Relaxed structures: Im-3m Na(110) on P6/mmm TaB2(10-11)

4 cells of Na(110) on 4 of TaB2(10-11), with [1-10] along [1-210]; the film is strained by +4.2% and +1.7% in the plane and −1.7% along its normal. The learned potential PET-MAD placed the film on the substrate, for up to three pairs of terminations. DFT then relaxed up to 6 Å on each side of the interface, with the rest of the substrate held and the rest of the film rigid, and the same atoms of each slab alone.

The interface (B48Na16Ta24), relaxed in r2SCAN+rVV10:
88
Lattice="-6.1639 0 0 0 -8.5047 0 0 0 35.84" pbc="T T F"
B -6.162 -6.666 6.901
B -3.08 -6.666 6.901
B -4.621 -2.414 6.901
B -1.539 -2.414 6.901
B -4.622 -6.013 7.176
B -1.54 -6.013 7.176
B -6.163 -1.761 7.176
B -3.081 -1.761 7.176
Ta -4.622 -8.447 7.306
Ta -1.54 -8.447 7.306
Ta -6.163 -4.194 7.306
Ta -3.081 -4.194 7.306
B -4.622 -4.918 8.942
B -1.54 -4.918 8.942
B -6.163 -0.666 8.942
B -3.081 -0.666 8.942
Ta -6.162 -6.734 9.297
Ta -3.08 -6.734 9.297
Ta -4.622 -2.481 9.297
Ta -1.54 -2.481 9.297
B -3.082 -4.327 9.621
B 0 -4.327 9.621
B -4.623 -0.075 9.621
B -1.541 -0.075 9.621
B -4.623 -7.432 11.012
B -1.541 -7.432 11.012
B -3.082 -3.18 11.012
B 0 -3.18 11.012
Ta -4.623 -5.023 11.354
Ta -1.541 -5.023 11.354
Ta -3.082 -0.771 11.354
Ta 0 -0.771 11.354
B -3.082 -6.873 11.703
B 0 -6.873 11.703
B -4.623 -2.62 11.703
B -1.541 -2.62 11.703
B -3.082 -5.756 13.088
B 0 -5.756 13.088
B -4.623 -1.504 13.088
B -1.541 -1.504 13.088
Ta -4.622 -7.593 13.427
Ta -1.541 -7.594 13.427
Ta -3.082 -3.34 13.427
Ta 0 -3.341 13.426
B -4.623 -5.194 13.792
B -1.54 -5.194 13.792
B -3.082 -0.942 13.793
B 0 -0.942 13.794
B -6.163 -8.283 15.18
B -3.081 -8.283 15.18
B -4.622 -4.03 15.179
B -1.541 -4.03 15.178
Ta -6.163 -5.877 15.504
Ta -3.081 -5.877 15.497
Ta -4.623 -1.625 15.502
Ta -1.54 -1.625 15.504
B -4.624 -7.698 15.857
B -1.538 -7.699 15.859
B -3.081 -3.444 15.854
B 0 -3.446 15.86
B -1.538 -6.578 17.445
Ta -6.16 -8.407 17.487
Ta -3.083 -8.396 17.48
B -4.622 -6.579 17.453
Ta -1.55 -4.151 17.48
Ta -4.614 -4.148 17.479
B -3.082 -2.327 17.48
B 0 -2.328 17.463
B -6.163 -5.981 17.936
B -3.078 -5.981 17.926
B -4.625 -1.73 17.936
B -1.539 -1.73 17.94
Na -1.519 -6.72 20.091
Na -4.585 -6.387 20.117
Na -0.019 -2.809 20.092
Na -3.108 -1.781 20.162
Na -3.147 -3.601 23.1
Na -0.062 -1.13 23.138
Na -3.152 -7.737 23.245
Na -0.077 -5.471 23.266
Na -0.095 -7.671 26.177
Na -3.177 -5.545 26.177
Na -0.095 -3.418 26.177
Na -3.177 -1.292 26.177
Na -3.177 -7.667 29.081
Na -0.095 -5.541 29.081
Na -3.177 -3.414 29.081
Na -0.095 -1.288 29.081

The strained slab of Im-3m Na(110) alone (Na16), relaxed in r2SCAN+rVV10:
16
Lattice="-6.1639 0 0 0 -8.5047 0 0 0 22.4" pbc="T T F"
Na -0.062 -7.668 6.864
Na -3.142 -5.544 6.866
Na -0.061 -3.426 6.869
Na -3.138 -1.298 6.875
Na -3.146 -7.674 9.721
Na -0.07 -5.549 9.725
Na -3.161 -3.418 9.727
Na -0.078 -1.289 9.718
Na -0.084 -7.673 12.632
Na -3.166 -5.546 12.632
Na -0.084 -3.42 12.632
Na -3.166 -1.294 12.632
Na -3.166 -7.668 15.536
Na -0.084 -5.542 15.536
Na -3.166 -3.416 15.536
Na -0.084 -1.29 15.536
